Relaxed crystal structures

Y5GaTe5 (C2/m), relaxed in r2SCAN+rVV10:
{"group": "C2/m", "cell": {"a": 13.725, "b": 6.101, "c": 8.585, "beta": 108.66}, "sites": [["Y", "2a", 0, 0, 0], ["Y", "4i", 0.3432, 0, 0.6804], ["Y", "4i", 0.344, 0, 0.161], ["Ga", "2b", 0, 0.5, 0], ["Te", "2d", 0, 0.5, 0.5], ["Te", "4i", 0.1655, 0, 0.8279], ["Te", "4i", 0.174, 0, 0.3354]]}

Ca4Ga2As2Te3 (R-3m), relaxed in r2SCAN+rVV10:
{"group": "R-3m", "cell": {"a": 4.231, "c": 58.385}, "sites": [["Te", "3a", 0, 0, 0], ["Te", "6c", 0, 0, 0.399], ["Ca", "6c", 0, 0, 0.3005], ["Ca", "6c", 0, 0, 0.0985], ["As", "6c", 0, 0, 0.2034], ["Ga", "6c", 0, 0, 0.4792]]}

LiCa4GaAs2Te3 (P2/m), relaxed in r2SCAN+rVV10:
{"group": "P2/m", "cell": {"a": 7.569, "b": 4.317, "c": 18.068, "beta": 90.19}, "sites": [["Te", "1a", 0, 0, 0], ["Te", "1e", 0.5, 0.5, 0], ["Ca", "2m", 0.3337, 0, 0.1038], ["Ca", "2n", 0.8326, 0.5, 0.1042], ["Te", "2m", 0.6652, 0, 0.2078], ["Te", "2n", 0.1676, 0.5, 0.2082], ["Ca", "2m", -0.0004, 0, 0.3105], ["Ca", "2n", 0.5003, 0.5, 0.3137], ["As", "2m", 0.3473, 0, 0.4114], ["As", "2n", 0.8302, 0.5, 0.4052], ["Ga", "2m", 0.6691, 0, 0.4508], ["Li", "2n", 0.1708, 0.5, 0.4518]]}

KSr4GaAs2Te3 (P42/m), relaxed in r2SCAN+rVV10:
{"group": "P4_2/m", "cell": {"a": 10.655, "c": 6.591}, "sites": [["Ga", "2e", 0, 0, 0.25], ["As", "4j", 0.9126, 0.1583, 0], ["Sr", "4j", 0.2259, 0.1167, 0], ["Sr", "4j", 0.6066, 0.2939, 0], ["K", "2c", 0, 0.5, 0], ["Te", "2d", 0, 0.5, 0.5], ["Te", "4j", 0.312, 0.403, 0]]}

NaSr4GaAs2Te3 (P2/m), relaxed in r2SCAN+rVV10:
{"group": "P2/m", "cell": {"a": 6.615, "b": 6.564, "c": 16.47, "beta": 101.55}, "sites": [["Ga", "2i", 0, 0.2358, 0], ["Na", "2m", 0.374, 0, 0.1008], ["As", "2m", 0.8307, 0, 0.0857], ["Te", "2m", 0.4087, 0, 0.2914], ["Sr", "2m", 0.9094, 0, 0.29], ["Sr", "1g", 0.5, 0, 0.5], ["Te", "1c", 0, 0, 0.5], ["Sr", "2n", 0.7338, 0.5, 0.1016], ["As", "2n", 0.235, 0.5, 0.0864], ["Te", "2n", 0.8833, 0.5, 0.2976], ["Sr", "2n", 0.3766, 0.5, 0.2905], ["Te", "1h", 0.5, 0.5, 0.5], ["Sr", "1f", 0, 0.5, 0.5]]}

NaSr4GaAs2Te3 (P21/c), relaxed in r2SCAN+rVV10:
{"group": "P2_1/a", "cell": {"a": 7.88, "b": 9.244, "c": 18.969, "beta": 90.1}, "sites": [["Te", "4e", 0.2509, 0.8744, 0.0004], ["Sr", "4e", 0.5856, 0.8761, 0.1045], ["Sr", "4e", 0.5851, 0.3754, 0.1032], ["Te", "4e", 0.9229, 0.877, 0.2069], ["Te", "4e", 0.9184, 0.3698, 0.2085], ["Sr", "4e", 0.2626, 0.8767, 0.3101], ["Sr", "4e", 0.2495, 0.3814, 0.3126], ["As", "4e", 0.061, 0.103, 0.4153], ["As", "4e", 0.6078, 0.8537, 0.4048], ["Ga", "4e", 0.9267, 0.8641, 0.4513], ["Na", "4e", 0.9152, 0.3851, 0.4488]]}

NaCa4GaAs2Te3 (P21/c), relaxed in r2SCAN+rVV10:
{"group": "P2_1/a", "cell": {"a": 7.623, "b": 8.933, "c": 18.037, "beta": 90.16}, "sites": [["Te", "4e", 0.2509, 0.8746, 0.0002], ["Ca", "4e", 0.5854, 0.8758, 0.103], ["Ca", "4e", 0.5849, 0.3752, 0.102], ["Te", "4e", 0.9222, 0.8772, 0.2039], ["Te", "4e", 0.9183, 0.371, 0.2061], ["Ca", "4e", 0.2607, 0.8762, 0.306], ["Ca", "4e", 0.2499, 0.3808, 0.3084], ["As", "4e", 0.061, 0.1043, 0.4088], ["As", "4e", 0.6084, 0.8541, 0.399], ["Ga", "4e", 0.9248, 0.8631, 0.4502], ["Na", "4e", 0.9167, 0.386, 0.4462]]}

LiCa4GaAs2Te3 (P21/c), relaxed in r2SCAN+rVV10:
{"group": "P2_1/a", "cell": {"a": 7.509, "b": 8.729, "c": 18.053, "beta": 89.87}, "sites": [["Te", "4e", 0.251, 0.8752, 0.0003], ["Ca", "4e", 0.5838, 0.8745, 0.1046], ["Ca", "4e", 0.5829, 0.3747, 0.1033], ["Te", "4e", 0.9181, 0.8783, 0.208], ["Te", "4e", 0.9152, 0.3731, 0.2079], ["Ca", "4e", 0.2552, 0.8748, 0.3108], ["Ca", "4e", 0.2438, 0.3735, 0.313], ["As", "4e", 0.0682, 0.1124, 0.4108], ["As", "4e", 0.5951, 0.8669, 0.4061], ["Ga", "4e", 0.9196, 0.8641, 0.4511], ["Li", "4e", 0.9102, 0.3824, 0.4514]]}

KBa4GaAs2Te3 (P21/c), relaxed in r2SCAN+rVV10:
{"group": "P2_1/a", "cell": {"a": 8.488, "b": 10.155, "c": 19.791, "beta": 93.24}, "sites": [["Te", "4e", 0.25, 0.8751, 0], ["Ba", "4e", 0.5999, 0.8755, 0.102], ["Ba", "4e", 0.6004, 0.3742, 0.1018], ["Te", "4e", 0.9551, 0.8737, 0.2019], ["Te", "4e", 0.945, 0.3769, 0.206], ["Ba", "4e", 0.2972, 0.8603, 0.3129], ["Ba", "4e", 0.3029, 0.3867, 0.2983], ["As", "4e", 0.0989, 0.0618, 0.4196], ["As", "4e", 0.6394, 0.8954, 0.3889], ["Ga", "4e", 0.8637, 0.9491, 0.4566], ["K", "4e", 0.968, 0.3463, 0.4616]]}

KSr4GaAs2Te3 (P21/c), relaxed in r2SCAN+rVV10:
{"group": "P2_1/a", "cell": {"a": 8.187, "b": 9.733, "c": 18.925, "beta": 93.58}, "sites": [["Te", "4e", 0.2503, 0.8747, 0.0001], ["Sr", "4e", 0.5997, 0.8775, 0.1003], ["Sr", "4e", 0.6001, 0.3738, 0.1004], ["Te", "4e", 0.9554, 0.8723, 0.1972], ["Te", "4e", 0.9436, 0.3734, 0.2043], ["Sr", "4e", 0.2949, 0.8597, 0.307], ["Sr", "4e", 0.3028, 0.392, 0.2939], ["As", "4e", 0.1065, 0.057, 0.4148], ["As", "4e", 0.6359, 0.8894, 0.3816], ["Ga", "4e", 0.8636, 0.9444, 0.4545], ["K", "4e", 0.9774, 0.3479, 0.4617]]}

NaSr4GaAs2Te3 (P21/c), relaxed in r2SCANh:
{"group": "P2_1/a", "cell": {"a": 7.924, "b": 9.303, "c": 19.024, "beta": 90.16}, "sites": [["Te", "4e", 0.2507, 0.8744, 0.0003], ["Sr", "4e", 0.5858, 0.8763, 0.1044], ["Sr", "4e", 0.5854, 0.3753, 0.1034], ["Te", "4e", 0.9234, 0.8766, 0.2067], ["Te", "4e", 0.9186, 0.3699, 0.2089], ["Sr", "4e", 0.263, 0.8762, 0.3105], ["Sr", "4e", 0.2507, 0.3832, 0.3126], ["As", "4e", 0.0597, 0.1018, 0.4158], ["As", "4e", 0.6092, 0.8525, 0.4053], ["Ga", "4e", 0.9286, 0.8643, 0.4517], ["Na", "4e", 0.9143, 0.385, 0.4486]]}

NaSr4GaAs2Te3 (C2/c), relaxed in r2SCAN+rVV10:
{"group": "A2/a", "cell": {"a": 7.879, "b": 9.247, "c": 37.942, "beta": 90.09}, "sites": [["Te", "4e", 0.25, 0.6238, 0], ["Te", "4e", 0.25, 0.125, 0], ["Sr", "8f", 0.5851, 0.6259, 0.0522], ["Sr", "8f", 0.5857, 0.1256, 0.0517], ["Te", "8f", 0.9228, 0.627, 0.1035], ["Te", "8f", 0.9186, 0.1199, 0.1043], ["Sr", "8f", 0.2626, 0.6267, 0.1551], ["Sr", "8f", 0.2497, 0.1314, 0.1563], ["As", "8f", 0.0611, 0.853, 0.2077], ["As", "8f", 0.608, 0.6038, 0.2024], ["Ga", "8f", 0.9268, 0.6141, 0.2256], ["Na", "8f", 0.9152, 0.1349, 0.2244]]}

NaSr4GaAs2Te3 (Cccm), relaxed in r2SCAN+rVV10:
{"group": "Cccm", "cell": {"a": 6.56, "b": 32.723, "c": 12.967}, "sites": [["Ga", "8k", 0.25, 0.25, 0.1384], ["Te", "4c", 0, 0, 0], ["Sr", "8l", 0.0249, 0.1034, 0], ["As", "8l", 0.0758, 0.2057, 0], ["Sr", "8l", 0.9179, 0.3007, 0], ["Te", "8l", 0.9779, 0.3989, 0], ["Sr", "4d", 0, 0.5, 0], ["Sr", "4a", 0, 0, 0.25], ["Te", "8h", 0, 0.1009, 0.25], ["Na", "8h", 0, 0.1913, 0.25], ["As", "8h", 0, 0.292, 0.25], ["Sr", "8h", 0, 0.3947, 0.25], ["Te", "4b", 0, 0.5, 0.25]]}
